Relaxed structures: Pd3Al on amorphous ZrO2

The learned potential PET-MAD made the oxide and the electrode by melting and quenching. DFT then relaxed the atoms toward forces of 0.1 eV/Å.

A periodic stack of oxide and electrode (Al20O84Pd60Zr42), relaxed in r2SCAN:
206
Lattice="10.5 0 0 0 10.5 0 0 0 26.0013" pbc="T T T"
Zr 5.087 5.425 0.008
Zr 2.065 8.182 0.245
Zr 2.219 2.803 0.346
Zr 9.671 0.439 0.387
Zr 7.571 3.068 0.622
Zr 9.861 5.748 0.74
O 0.756 9.68 0.88
O 3.46 4.214 1.005
O 3.656 6.731 1.078
O 5.915 9.724 1.15
O 3.333 1.334 1.338
O 0.879 4.226 1.33
O 0.995 6.799 1.277
O 6.352 7.155 1.356
O 0.699 1.677 1.452
O 3.199 9.234 1.499
O 6.04 1.87 1.653
O 6.086 4.506 1.701
O 8.665 9.569 1.826
O 8.602 1.647 1.945
O 8.755 4.381 1.921
Zr 2.364 5.462 2.306
O 9.067 6.878 2.274
Zr 4.74 8.131 2.296
Zr 1.952 0.207 2.408
Zr 7.104 0.181 2.594
Zr 7.312 5.97 2.875
Zr 10.294 2.866 2.976
Zr 5.495 3.213 3.232
O 2.918 7.137 3.54
Zr 9.408 8.46 3.527
O 3.776 4.609 3.658
O 5.539 6.863 3.717
O 5.572 9.505 3.683
O 0.648 9.555 3.718
O 0.836 4.556 3.833
O 1.385 1.81 3.906
O 3.989 2.129 3.956
O 3.068 10.024 4.033
O 6.437 1.51 4.175
O 6.792 4.426 4.226
O 8.04 9.837 4.324
O 7.901 7.315 4.414
O 9.449 2.002 4.668
O 0.246 7.267 4.841
Zr 4.511 0.493 5.03
Zr 2.009 8.434 4.971
Zr 4.265 6.098 5.208
Zr 2.898 3.378 5.295
Zr 6.355 8.344 5.321
Zr 7.866 1.013 5.726
Zr 0.298 5.38 5.697
O 4.129 8.159 5.667
O 2.414 5.565 5.844
Zr 0.716 1.181 5.852
O 8.911 4.943 5.941
O 4.691 4.139 6.056
O 3.069 1.489 6.156
O 1.016 3.257 6.172
O 6.086 6.442 6.169
O 6.112 10.274 6.175
O 9.563 0.036 6.42
Zr 7.035 4.529 6.406
O 1.645 9.824 6.436
O 7.124 2.581 6.622
Pd 1.937 6.963 7.746
Al 9.212 10.015 8.109
Pd 6.844 6.704 8.152
Al 1.811 9.549 8.245
Pd 1.66 3.76 8.253
Pd 6.735 9.617 8.309
Pd 3.239 1.155 8.382
Pd 4.479 3.784 8.424
Pd 8.007 1.628 8.701
Pd 4.373 7.883 8.67
Pd 0.393 1.258 8.867
Pd 9.538 3.914 8.88
Al 0.409 5.911 9.247
Al 5.529 1.676 9.35
Pd 10.429 8.443 9.405
Pd 6.993 4.025 9.547
Pd 2.936 5.592 9.947
Al 5.379 5.903 9.921
Pd 8.615 6.42 10.018
Al 2.902 2.723 10.185
Pd 2.345 8.284 10.425
Pd 4.61 10.072 10.352
Pd 6.559 8.045 10.52
Pd 8.499 9.993 10.564
Pd 0.948 3.955 10.901
Pd 1.982 0.569 10.962
Pd 9.454 2.069 11.061
Pd 4.794 3.718 11.259
Pd 6.828 1.593 11.358
Al 9.136 4.555 11.469
Pd 0.299 6.695 11.678
Pd 4.368 7.172 11.947
Pd 6.872 5.403 12.019
Al 8.654 8.038 12.128
Al 2.699 5.195 12.383
Al 3.071 9.375 12.499
Pd 0.374 9.342 12.571
Pd 6.419 9.585 12.629
Pd 4.525 0.957 12.73
Pd 2.574 2.751 12.825
Al 0.479 1.403 12.883
Pd 8.712 0.516 13.268
Al 6.084 2.934 13.292
Pd 0.402 4.666 13.448
Pd 8.542 3.256 13.472
Al 6.305 7.28 13.494
Pd 2.15 7.235 13.624
Pd 4.824 5.094 13.827
Pd 8.69 6.119 13.987
Pd 2.38 0.4 14.382
Pd 4.432 8.738 14.508
Al 10.448 8.038 14.658
Pd 8.059 8.731 14.691
Pd 6.462 0.717 14.927
Pd 0.532 2.543 15.031
Pd 4.329 2.458 15.002
Pd 2.508 4.462 15.022
Pd 6.695 3.639 15.538
Pd 10.424 10.414 15.542
Al 8.663 1.737 15.561
Al 3.448 6.601 15.688
Pd 6.234 6.508 15.769
Pd 0.609 6.099 15.885
Pd 2.052 8.668 16.031
Pd 9.253 4.153 16.304
Al 6.133 9.024 16.304
Al 8.647 6.54 16.509
Pd 4.23 0.114 16.618
Pd 2.491 2.529 16.928
Pd 4.465 4.761 16.894
Pd 8.134 10.206 17.112
Pd 10.111 8.295 17.297
Al 1.736 0.21 17.377
Pd 4.328 7.859 17.519
Pd 10.312 1.887 17.615
Pd 7.601 2.307 17.724
Pd 5.003 2.322 17.85
Pd 7.066 4.968 17.863
Pd 7.208 7.749 18.089
Al 6.117 0.135 18.536
O 2.237 0.318 19.125
Zr 2.259 2.479 19.487
O 10.327 6.787 19.571
O 3.239 7.622 19.597
O 7.226 1.026 19.757
O 2.116 4.577 19.819
O 0.245 2.634 19.855
O 5.245 9.943 20.098
O 8.771 4.295 20.184
O 4.982 4.906 20.248
O 7.053 7.139 20.249
Zr 3.121 9.445 20.302
Zr 8.751 2.271 20.364
Zr 0.168 5.019 20.459
Zr 6.897 5.163 20.57
Zr 3.403 5.935 20.734
O 3.603 2.056 20.955
Zr 10.193 8.027 21.12
O 1.199 9.407 21.109
Zr 5.62 1.39 21.163
O 8.546 9.176 21.219
O 6.902 3.012 21.384
Zr 6.508 8.584 21.465
O 1.48 6.573 21.688
O 4.691 7.594 21.977
O 9.425 6.355 22.101
O 9.208 1.412 22.219
O 6.652 0.02 22.33
O 0.42 4.122 22.297
O 3.387 9.848 22.334
O 3.12 4.749 22.497
O 6.706 5.452 22.638
O 1.524 1.669 22.684
O 5.105 2.163 22.963
Zr 3.193 2.796 23.076
Zr 1.397 10.204 23.064
O 10.261 8.895 23.164
Zr 8.6 10.107 23.175
O 7.395 8.171 23.427
O 8.547 3.837 23.456
Zr 1.447 5.56 23.454
Zr 6.472 3.575 23.556
Zr 10.196 2.684 23.661
Zr 8.377 6.055 23.759
Zr 4.06 8.353 23.758
O 10.433 0.627 24.434
O 1.608 3.577 24.52
O 4.7 4.246 24.503
O 2.603 6.934 24.525
O 2.403 9.41 24.648
O 10.294 5.578 24.734
O 5.196 9.737 24.743
O 3.406 1.776 24.918
O 5.383 7.163 24.929
O 6.473 2.079 25.174
O 8.124 10.1 25.221
O 7.129 4.738 25.353
O 9.285 2.509 25.633
O 8.473 7.067 25.62
Zr 6.914 8.423 25.63
Zr 4.959 0.89 25.907

A periodic stack of oxide and electrode (Al20O84Pd60Zr42), relaxed in r2SCAN:
206
Lattice="10.5 0 0 0 10.5 0 0 0 26.3747" pbc="T T T"
Zr 6.558 8.515 0.146
Zr 3.974 0.083 0.413
Zr 7.863 1.87 0.454
Zr 3.595 3.46 0.661
O 0.171 5.366 0.719
O 6.995 0.025 0.878
O 7.269 3.833 1.028
O 1.726 2.704 1.206
O 5.817 6.72 1.155
Zr 9.771 6.986 1.229
O 4.777 8.977 1.317
O 9.641 2.804 1.399
O 2.195 10.332 1.365
O 8.038 8.331 1.643
O 4.546 1.699 1.728
O 2.148 7.584 1.831
O 10.305 0.121 1.96
O 3.87 4.946 1.99
Zr 4.06 7.288 2.298
O 7.693 1.684 2.605
O 8.674 5.739 2.597
Zr 8.333 10.058 2.566
Zr 0.706 2.027 2.818
Zr 8.151 3.759 2.961
O 10.187 7.862 3.148
Zr 1.446 9.061 3.064
Zr 5.628 1.341 3.539
O 3.433 8.777 3.693
O 6.58 10.055 3.686
O 2.365 3.022 3.848
O 6.105 3.447 3.771
O 9.935 3.179 3.965
Zr 3.862 4.523 3.988
O 5.111 6.428 3.972
O 1.306 0.521 4.105
O 2.582 5.914 4.422
Zr 8.986 6.645 4.398
O 9.133 10.179 4.495
O 4.048 0.829 4.744
O 8.083 4.756 4.908
O 7.605 7.802 5.304
O 1.323 8.709 5.296
O 6.667 1.473 5.452
O 10.427 5.902 5.538
O 4.324 3.382 5.635
Zr 3.411 9.496 5.612
Zr 2.623 2.179 5.725
Zr 5.644 7.182 5.707
Zr 7.399 10.082 5.695
Zr 6.576 3.473 5.956
Zr 10.026 3.802 6.03
Zr 0.219 10.419 5.982
O 0.453 1.978 6.149
O 5.488 9.245 6.062
Zr 1.88 6.222 6.265
O 1.756 4.163 6.378
O 3.636 7.466 6.355
O 2.292 0.312 6.649
O 5.8 5.42 6.612
O 8.357 3.125 6.856
O 8.928 10.27 6.97
Pd 0.364 7.84 7.85
Al 5.081 5.105 8.235
Pd 4.947 10.447 8.186
Pd 5.243 2.735 8.49
Pd 2.699 4.42 8.454
Pd 4.072 7.796 8.583
Pd 7.807 4.193 8.682
Pd 0.484 2.427 8.815
Pd 0.033 5.065 8.806
Pd 8.57 6.855 8.925
Pd 8.658 9.542 8.952
Pd 0.971 10.184 9.11
Pd 3.013 1.656 9.361
Al 6.32 8.915 9.564
Pd 6.949 1.089 9.716
Pd 6.114 6.477 9.866
Pd 1.894 6.742 9.904
Al 9.424 1.037 10.12
Al 3.746 10.002 10.238
Al 10.284 8.183 10.274
Pd 3.973 5.123 10.68
Pd 9.482 3.402 10.848
Pd 6.327 3.611 10.783
Al 7.996 5.44 10.931
Pd 1.543 4.103 11.185
Pd 1.137 1.347 11.388
Pd 4.341 7.845 11.366
Pd 7.893 8.034 11.442
Al 3.64 2.787 11.457
Pd 1.843 8.981 11.485
Pd 10.209 6.108 11.57
Pd 6.021 10.075 11.801
Pd 9.742 9.956 12.099
Pd 7.908 1.493 12.218
Al 2.262 6.426 12.456
Pd 3.651 0.543 12.554
Pd 5.908 5.786 12.589
Pd 5.547 2.679 13.072
Pd 8.142 4.17 13.079
Al 10.004 2.439 13.211
Al 5.862 8.141 13.409
Pd 3.543 4.54 13.534
Pd 0.333 7.822 13.57
Al 1.461 10.245 13.555
Pd 1.924 2.345 13.745
Pd 0.345 4.765 13.936
Pd 8.225 6.819 13.897
Pd 3.284 8.458 13.862
Pd 7.63 9.76 14.078
Al 5.521 0.644 14.351
Al 6.28 4.468 14.734
Pd 9.998 0.398 14.785
Pd 7.74 2.102 14.917
Pd 4.928 6.507 15.113
Pd 2.199 6.344 15.261
Pd 3.157 0.414 15.384
Al 2.21 3.826 15.639
Pd 4.678 2.834 15.704
Al 10.155 6.669 15.689
Pd 8.564 4.702 15.823
Pd 5.356 9.157 15.798
Pd 1.278 8.861 15.926
Pd 10.451 2.705 16.029
Al 7.162 7.292 16.083
Pd 9.103 8.855 16.33
Al 7.485 0.293 16.581
Al 0.969 0.623 16.907
Pd 6.278 5.143 17.173
Pd 3.523 5.005 17.332
Pd 0.643 5.064 17.271
Pd 5.243 0.807 17.514
Pd 2.693 2.28 17.541
Pd 7.572 2.642 17.597
Al 2.047 7.277 17.747
Pd 8.765 6.545 17.825
Pd 4.593 7.414 17.758
Pd 2.996 9.715 17.86
Pd 6.929 8.886 18.054
Al 5.102 3.191 18.197
Pd 0.174 9.494 18.446
O 0.869 3.661 19.498
O 1.92 6.865 19.517
O 5.061 3.688 19.915
O 3.747 9.681 19.901
O 8.31 2.365 19.992
O 9.442 6.572 19.97
O 7.442 8.836 20.194
O 9.945 0.25 20.31
Zr 0.546 5.475 20.258
Zr 7.713 0.269 20.353
Zr 10.246 2.422 20.579
Zr 3.433 7.799 20.557
O 5.963 1.201 20.68
O 2.919 2.213 20.974
Zr 6.825 3.511 20.95
Zr 4.08 0.606 21.235
O 4.423 6.218 21.309
Zr 8.174 7.29 21.335
Zr 3.548 4.096 21.36
O 9.784 4.165 21.518
O 7.247 5.389 21.546
O 1.882 5.276 21.826
O 1.867 8.386 21.795
Zr 0.391 9.947 21.965
O 9.565 8.493 22.212
O 5.279 3.958 22.444
O 4.386 9.142 22.392
O 7.759 0.132 22.471
O 10.378 1.581 22.479
O 2.278 0.171 22.636
O 6.562 7.866 22.564
O 7.636 2.778 22.725
O 4.804 1.162 23.164
Zr 5.659 6.196 23.162
O 8.866 6.442 23.259
O 3.002 3.544 23.365
Zr 8.832 4.441 23.392
Zr 6.142 9.72 23.505
Zr 2.772 8.616 23.693
O 3.655 6.737 23.799
Zr 8.904 1.162 23.959
Zr 2.558 1.654 23.992
Zr 1.997 5.442 23.991
O 10.373 9.977 24.027
Zr 5.632 2.835 24.182
O 6.913 4.745 24.243
O 1.155 7.37 24.175
O 0.185 4.657 24.264
Zr 9.502 8 24.404
O 7.748 9.098 24.746
O 6.918 1.502 24.943
O 5.94 7.017 25.013
O 9.007 3.041 25.051
O 1.009 1.771 25.186
O 5.135 9.643 25.23
O 2.501 10.031 25.207
O 3.931 1.859 25.519
O 2.327 4.423 25.746
O 5.093 4.101 25.756
O 9.251 0.68 25.951
O 8.411 6.676 26.016
Zr 0.317 3.633 26.189
Zr 6.679 5.448 26.248
O 10.4 8.503 26.296
Zr 0.618 10.394 26.275

A periodic stack of oxide and electrode (Al20O84Pd60Zr42), relaxed in r2SCAN:
206
Lattice="10.5 0 0 0 10.5 0 0 0 26.1773" pbc="T T T"
O 4.732 0.152 0.009
O 3.909 3.673 0.109
O 8.898 4.826 0.106
Zr 6.559 6.704 0.122
Zr 8.184 9.874 0.082
Zr 1.608 6.099 0.187
Zr 3.72 8.964 0.242
Zr 7.795 3.017 0.311
O 0.486 1.459 0.45
Zr 2.001 2.85 0.691
O 5.939 2.181 0.842
O 4.833 7.263 0.845
O 8.393 1.193 1.006
O 6.561 4.794 1.14
O 2.402 7.655 1.39
O 6.68 9.534 1.422
O 8.027 7.147 1.521
O 1.877 4.68 1.617
O 0.098 6.619 1.636
O 9.412 9.551 1.85
O 3.532 1.79 1.863
Zr 4.925 3.903 1.87
Zr 5.453 0.601 2.198
Zr 9.01 5.423 2.196
Zr 9.978 1.157 2.303
O 8.736 3.283 2.315
O 4.069 9.517 2.348
O 1.13 2.499 2.729
Zr 0.687 8.302 2.661
O 3.945 5.367 2.945
O 1.107 10.327 2.901
Zr 4.051 7.415 3.014
Zr 7.708 8.633 3.032
O 5.717 2.686 3.27
O 6.112 7.348 3.282
O 6.931 0.038 3.639
Zr 2.523 1.162 3.551
Zr 1.831 4.511 3.748
O 10.288 4.714 3.768
O 9.612 7.985 3.948
O 7.753 5.292 3.995
O 2.099 7.559 3.958
O 9.508 1.483 4.271
O 3.166 3.065 4.268
O 4.298 0.719 4.504
Zr 8.621 3.411 4.503
O 4.446 7.238 5.12
Zr 5.048 2.992 5.203
Zr 6.406 6.49 5.176
O 7.407 8.482 5.154
O 7.063 2.197 5.487
O 2.272 5.188 5.522
Zr 7.14 0.138 5.636
O 1.751 1.075 5.565
O 5.614 4.757 5.753
Zr 2.568 7.073 6.041
O 9.758 3.202 6.145
Zr 9.311 8.01 6.064
O 9.152 10.181 6.193
Zr 10.421 1.325 6.283
O 0.521 7.146 6.272
Zr 3.634 0.239 6.419
O 2.561 9.097 6.516
O 5.529 10.015 6.551
O 8.025 6.549 6.747
O 4.422 2.139 6.985
Pd 0.719 5.857 8.106
Pd 9.288 3.719 8.277
Al 8.342 6.058 8.489
Pd 9.486 9.37 8.46
Pd 1.723 9.497 8.472
Pd 3.533 4.356 8.571
Pd 5.879 6.78 8.592
Pd 4.835 9.592 8.63
Pd 6.503 4.124 8.742
Al 4.901 2.12 8.755
Pd 7.387 1.473 8.871
Pd 10.464 1.377 9.033
Pd 3.206 7.205 8.96
Al 1.18 3.568 9.177
Al 7.174 9.442 9.345
Pd 2.664 1.313 9.527
Al 0.675 7.643 9.79
Al 4.67 5.481 10.426
Pd 9.842 5.364 10.516
Pd 2.029 5.442 10.62
Pd 8.705 7.876 10.59
Pd 8.689 0.213 10.878
Pd 8.689 2.97 10.868
Pd 5.777 8.076 10.912
Pd 3.311 9.349 10.851
Pd 0.729 9.957 10.936
Pd 5.675 0.336 10.955
Pd 7.087 5.562 10.989
Pd 6.083 2.973 11.111
Pd 3.506 3.179 11.299
Pd 0.869 2.759 11.498
Al 2.624 0.918 12.101
Pd 3.701 7.013 12.322
Pd 0.687 7.184 12.259
Al 7.295 9.305 12.422
Al 8.801 6.439 12.723
Pd 7.424 1.257 13.046
Pd 5.002 4.666 13.05
Al 2.46 5.062 13.017
Al 4.62 9.398 13.017
Al 9.473 2.496 13.133
Pd 9.589 9.239 13.072
Pd 4.761 1.454 13.33
Pd 7.715 4.231 13.282
Pd 0.091 4.69 13.427
Pd 6.354 7.182 13.441
Pd 2.171 9.131 13.36
Pd 0.645 0.799 13.614
Pd 2.406 2.85 14.022
Pd 6.359 9.879 14.812
Pd 8.717 7.58 14.919
Pd 1.36 6.935 14.985
Pd 4.102 7.931 15.026
Al 8.761 0.344 15.095
Al 4.83 3.173 15.069
Pd 2.96 0.208 15.443
Pd 3.567 5.277 15.382
Pd 10.322 2.518 15.505
Pd 6.482 5.24 15.483
Pd 7.326 2.478 15.562
Pd 0.302 9.43 15.62
Pd 9.258 5.072 15.742
Al 1.238 4.526 15.809
Al 6.49 7.684 16.012
Pd 5.149 1.314 16.714
Pd 2.686 2.735 16.818
Al 10.196 7.166 16.907
Al 2.659 8.626 16.918
Al 0.999 0.876 17.056
Pd 8.261 9.228 17.086
Pd 5.134 3.94 17.402
Pd 5.135 9.309 17.369
Pd 9.058 1.264 17.479
Al 7.992 3.87 17.496
Pd 4.773 6.654 17.468
Pd 1.954 6.161 17.595
Pd 7.897 6.471 17.678
Pd 0.099 3.738 17.948
Pd 3.011 0.255 18.325
Pd 0.637 9.008 18.279
Zr 6.086 1.839 19.104
O 7.467 3.505 19.195
O 7.788 0.812 19.274
O 2.6 5.509 19.635
O 5.155 7.027 19.602
O 4.767 3.21 20.073
Zr 4.469 5.25 20.203
O 7.423 8.724 20.23
O 0.006 3.822 20.284
O 0.953 7.959 20.253
Zr 5.311 8.913 20.309
O 0.112 0.294 20.404
O 5.228 0.519 20.426
Zr 0.806 5.973 20.452
O 9.149 5.976 20.538
Zr 8.647 10.396 20.825
Zr 8.457 4.006 20.894
O 2.581 0.861 20.963
O 6.703 5.403 21.33
Zr 1.562 9.603 21.34
Zr 0.776 2.165 21.427
O 3.515 8.702 21.365
O 9.05 2.007 21.621
Zr 7.854 7.199 21.593
Zr 4.218 1.94 21.75
O 2.538 3.225 21.72
O 6.354 2.679 22.019
O 9.411 8.699 21.977
O 4.205 5.623 22.241
O 1.584 5.971 22.29
O 5.982 8.17 22.273
O 7.44 0.051 22.461
O 0.836 0.642 22.906
O 0.435 3.627 23.034
O 8.188 4.106 22.978
Zr 3.403 7.414 23.052
O 1.58 8.492 23.123
Zr 5.977 4.537 23.154
O 8.866 6.536 23.293
O 4.801 0.77 23.418
Zr 7.766 1.932 23.354
O 4.221 3.369 23.533
Zr 2.348 4.386 23.462
Zr 10.183 8.036 23.761
Zr 6.046 9.62 23.799
Zr 9.683 4.662 24.354
O 4.34 8.548 24.427
O 6.23 5.863 24.544
O 6.495 3.094 24.699
O 2.862 6.188 24.651
Zr 1.027 0.476 24.915
O 7.158 0.56 24.904
O 9.074 2.634 24.87
O 9.794 9.626 24.945
O 0.141 6.535 25.04
O 2.595 1.777 25.1
O 7.148 8.424 25.143
Zr 4.726 1.999 25.232
O 1.234 4.209 25.348
O 1.946 9.474 25.71

A periodic stack of oxide and electrode (Al20O84Pd60Zr42), relaxed in r2SCAN:
206
Lattice="10.5 0 0 0 10.5 0 0 0 26.0059" pbc="T T T"
Zr 7.365 5.381 0.261
Zr 9.264 8.631 0.271
Zr 3.945 7.081 0.417
Zr 10.199 3.678 0.484
O 5.17 8.72 0.531
O 2.904 0.134 0.65
O 8.816 1.976 0.723
O 1.395 2.341 0.819
Zr 6.711 1.947 1.006
O 7.769 7.365 1.051
O 2.221 7.918 1.092
O 1.133 4.859 1.185
O 5.546 6.015 1.177
O 0.266 10.084 1.155
O 10.244 7.457 1.646
O 5.599 0.443 1.706
O 6.627 3.892 1.657
O 8.21 9.827 1.742
O 3.554 3.588 1.837
O 8.858 4.951 1.767
Zr 6.351 9.105 2.189
Zr 2.216 9.622 2.253
Zr 1.366 6.36 2.435
Zr 9.59 0.804 2.534
O 3.536 6.516 2.602
O 10.137 2.846 2.743
Zr 4.834 4.819 2.711
Zr 1.903 2.736 2.945
Zr 8.71 6.897 2.934
O 7.68 1.675 3.087
O 1.104 0.582 3.336
Zr 8.098 3.682 3.279
O 4.067 9.197 3.297
O 6.696 7.572 3.506
O 3.467 1.514 3.597
O 2.087 4.631 3.739
O 1.673 8.204 3.808
O 5.966 3.636 3.929
O 10.455 6.162 3.946
O 6.541 10.061 4.248
O 8.002 5.46 4.271
O 9.063 8.411 4.258
Zr 3.661 7.381 4.604
Zr 4.484 0.297 4.677
O 9.498 0.669 4.663
O 4.511 5.518 4.744
O 1.359 2.629 5.078
Zr 7.602 1.103 5.322
O 8.159 3.139 5.365
Zr 0.208 7.693 5.396
Zr 7.141 8.267 5.432
Zr 0.851 0.719 5.55
O 5.648 1.691 5.689
O 5.099 8.261 5.705
Zr 5.462 3.88 5.843
Zr 1.943 4.51 5.751
O 2.097 6.647 5.82
O 2.929 10.386 5.971
Zr 8.595 5.054 6.227
O 0.45 9.393 6.343
O 8.837 7.103 6.38
O 3.589 3.727 6.533
O 7.541 9.921 6.605
O 0.102 4.678 6.714
O 6.6 5.289 6.674
Al 2.954 9.956 7.755
Pd 9.505 1.745 7.975
Pd 1.872 1.964 8.431
Al 0.056 3.898 8.407
Al 7.071 9.959 8.355
Pd 4.188 3.377 8.582
Pd 7.83 4.343 8.573
Pd 0.552 9.936 8.615
Pd 8.28 7.518 8.7
Pd 5.127 8.514 8.676
Pd 6.861 1.846 8.753
Pd 5.496 5.838 8.81
Pd 1.893 5.652 8.87
Pd 4.481 0.685 9.119
Al 0.132 7.732 9.743
Pd 2.621 8.254 9.703
Al 0.287 1.437 10.147
Pd 9.733 5.497 10.15
Pd 8.69 0.15 10.168
Al 3.657 4.928 10.376
Pd 8.82 2.925 10.53
Al 7.282 6.155 10.516
Pd 6.12 3.739 10.718
Pd 1.293 3.672 10.839
Pd 7.003 8.677 10.823
Pd 2.209 0.189 10.929
Al 4.595 9.533 10.992
Pd 3.787 2.413 11.086
Pd 4.801 6.962 11.205
Pd 6.275 0.914 11.359
Pd 1.449 6.498 11.556
Pd 10.468 9.234 11.693
Al 9.234 4.44 12.508
Pd 9.06 6.935 12.459
Pd 10.292 1.833 12.562
Pd 3.033 8.442 12.711
Al 8.374 10.339 12.731
Pd 6.661 5.42 12.81
Pd 3.738 4.712 12.851
Al 2.206 2.388 12.993
Al 5.341 2.795 12.987
Pd 3.892 0.511 13.136
Pd 7.72 2.579 13.157
Pd 0.989 4.599 13.502
Pd 6.752 8.216 13.485
Al 0.769 7.684 13.627
Al 4.747 6.84 13.727
Pd 1.294 10.382 13.759
Pd 6.334 0.431 14.129
Pd 9.261 8.751 14.652
Al 8.014 6.139 14.802
Pd 2.629 6.512 14.805
Pd 9.153 0.9 14.994
Pd 3.885 2.694 15.01
Pd 9.203 3.783 15.073
Pd 6.22 4.07 15.118
Pd 1.002 2.303 15.155
Pd 4.327 8.951 15.18
Pd 10.338 6.253 15.537
Al 2.764 0.471 15.666
Al 6.832 9.211 15.798
Al 7.18 1.985 15.916
Al 2.047 4.38 15.874
Pd 1.361 8.736 15.913
Pd 5.869 6.707 15.96
Pd 5.137 0.629 16.712
Pd 4.135 4.784 16.881
Pd 8.294 7.616 17.039
Pd 7.963 4.984 17.163
Pd 3.448 7.309 17.248
Pd 0.486 0.713 17.255
Pd 0.293 4.103 17.422
Pd 2.805 2.283 17.467
Pd 8.041 10.378 17.517
Pd 8.785 2.409 17.621
Pd 5.948 3.008 17.711
Pd 0.903 6.833 17.847
Al 10.192 9.013 17.786
Pd 5.65 8.707 17.899
Pd 2.973 9.841 17.906
O 7.965 5.318 19.363
O 0.432 4.288 19.604
O 10.221 9.222 19.569
O 3.025 2.382 19.667
O 5.909 7.301 19.683
Zr 2.443 4.296 19.812
O 4.152 5.422 19.771
Zr 3.748 7.454 19.838
O 1.889 6.489 19.869
O 5.915 3.283 19.979
O 7.823 0.08 20.102
Zr 3.294 0.552 20.349
Zr 6.178 5.303 20.31
Zr 6.37 9.187 20.43
O 8.813 2.451 20.471
O 5.327 0.47 20.606
Zr 9.264 4.482 20.683
O 2.431 8.925 20.731
Zr 9.815 0.454 20.76
Zr 0.617 7.782 20.787
Zr 6.902 1.867 20.9
O 0.821 1.594 21.353
O 4.725 8.427 21.636
O 9.816 6.483 21.688
O 2.447 4.186 21.837
O 7.419 4.691 21.84
O 7.386 8.371 22.032
O 0.035 9.349 22.027
O 3.081 0.454 22.257
O 5.12 5.797 22.331
O 8.641 0.536 22.562
O 10.103 4.054 22.56
O 1.778 6.991 22.731
O 6.808 2.298 22.88
Zr 1.244 2.843 22.89
Zr 2.973 9.075 22.927
Zr 8.941 9.049 23.268
Zr 3.278 5.573 23.417
Zr 6.216 4.218 23.457
Zr 5.935 7.853 23.506
Zr 10.492 5.842 23.612
O 4.304 3.81 23.89
O 4.836 9.668 23.925
O 1.512 4.581 24.241
O 3.954 7.399 24.246
Zr 8.286 1.626 24.324
O 2.342 1.943 24.422
O 1.808 9.66 24.401
O 6.535 6.029 24.522
O 9.933 7.673 24.494
O 10.299 2.29 24.583
O 7.45 8.598 24.616
O 9.503 10.304 24.909
O 7.278 3.484 25.149
O 9.383 5.109 25.229
O 6.824 0.72 25.348
Zr 1.026 0.624 25.435
O 3.409 5.362 25.594
Zr 4.733 0.12 25.678
Zr 3.171 3.323 25.749
O 4.805 2.178 25.968
